Relaxed structures: Im-3m Mo(110) on Fm-3m Cu(111)

5 cells of Mo(110) on 6 of Cu(111), with [1-13] along [10-1]; the film is strained by −1.8% and −3.8% in the plane and +2.0% along its normal. The learned potential PET-MAD placed the film on the substrate, for up to three pairs of terminations. DFT then relaxed up to 6 Å on each side of the interface, with the rest of the substrate held and the rest of the film rigid, and the same atoms of each slab alone.

The interface (Cu36Mo30), relaxed in r2SCAN+rVV10:
66
Lattice="-5.0479 0 0 1.262 -6.5574 0 0 0 38.4" pbc="T T F"
Cu -2.523 -5.834 7.331
Cu 0.001 -5.834 7.331
Cu -3.785 -3.648 7.331
Cu -1.261 -3.648 7.331
Cu -2.523 -1.462 7.331
Cu 0.001 -1.462 7.331
Cu -3.786 -5.106 9.358
Cu -1.262 -5.106 9.358
Cu -2.524 -2.92 9.358
Cu 0 -2.92 9.358
Cu -3.786 -0.734 9.358
Cu -1.262 -0.734 9.358
Cu -3.781 -6.555 11.391
Cu -1.257 -6.555 11.391
Cu -2.519 -4.369 11.391
Cu 0.005 -4.369 11.391
Cu -3.781 -2.184 11.391
Cu -1.257 -2.184 11.391
Cu -2.508 -5.833 13.431
Cu 0.021 -5.826 13.437
Cu -3.78 -3.633 13.447
Cu -1.261 -3.644 13.449
Cu -2.518 -1.456 13.438
Cu -0.001 -1.466 13.432
Cu -3.731 -5.087 15.474
Cu -1.232 -5.128 15.48
Cu -2.52 -2.893 15.521
Cu -0.017 -2.937 15.517
Cu -3.818 -0.768 15.466
Cu -1.263 -0.732 15.486
Cu 1.24 -6.495 17.51
Cu 0.096 -4.452 17.538
Cu -2.646 -0.091 17.497
Cu -2.326 -4.298 17.555
Cu -3.834 -2.264 17.62
Cu -1.217 -2.103 17.624
Mo -0.778 -6.05 19.847
Mo -3.142 -4.819 19.865
Mo -0.33 -3.445 19.868
Mo -2.578 -2.153 19.886
Mo -4.845 -0.881 19.872
Mo 0.566 -5.436 22.111
Mo -1.71 -4.129 22.12
Mo -3.975 -2.815 22.124
Mo -1.199 -1.501 22.12
Mo -3.467 -0.188 22.12
Mo -0.821 -6.093 24.397
Mo -3.094 -4.781 24.398
Mo -0.317 -3.47 24.393
Mo -2.588 -2.158 24.4
Mo -4.86 -0.845 24.394
Mo 0.567 -5.437 26.661
Mo -1.705 -4.126 26.661
Mo -3.976 -2.814 26.661
Mo -1.2 -1.503 26.661
Mo -3.472 -0.191 26.661
Mo -0.82 -6.092 28.927
Mo -3.091 -4.78 28.927
Mo -0.315 -3.469 28.927
Mo -2.587 -2.158 28.927
Mo -4.858 -0.846 28.927
Mo 0.568 -5.439 31.131
Mo -1.704 -4.127 31.131
Mo -3.976 -2.816 31.131
Mo -1.199 -1.504 31.131
Mo -3.471 -0.193 31.131

The strained slab of Im-3m Mo(110) alone (Mo30), relaxed in r2SCAN+rVV10:
30
Lattice="-5.0479 0 0 1.262 -6.5574 0 0 0 25.6" pbc="T T F"
Mo -0.818 -6.093 7.184
Mo -3.09 -4.781 7.183
Mo -0.314 -3.47 7.184
Mo -2.585 -2.159 7.184
Mo -4.857 -0.847 7.184
Mo 0.57 -5.437 9.375
Mo -1.701 -4.125 9.375
Mo -3.972 -2.814 9.375
Mo -1.196 -1.502 9.376
Mo -3.468 -0.191 9.376
Mo -0.817 -6.091 11.66
Mo -3.088 -4.779 11.66
Mo -0.312 -3.468 11.66
Mo -2.583 -2.156 11.66
Mo -4.855 -0.845 11.66
Mo 0.572 -5.435 13.929
Mo -1.7 -4.124 13.929
Mo -3.971 -2.812 13.929
Mo -1.195 -1.501 13.929
Mo -3.467 -0.189 13.929
Mo -0.815 -6.09 16.195
Mo -3.087 -4.779 16.195
Mo -0.31 -3.467 16.195
Mo -2.582 -2.156 16.195
Mo -4.853 -0.844 16.195
Mo 0.572 -5.437 18.399
Mo -1.699 -4.125 18.399
Mo -3.971 -2.814 18.399
Mo -1.194 -1.502 18.399
Mo -3.466 -0.191 18.399
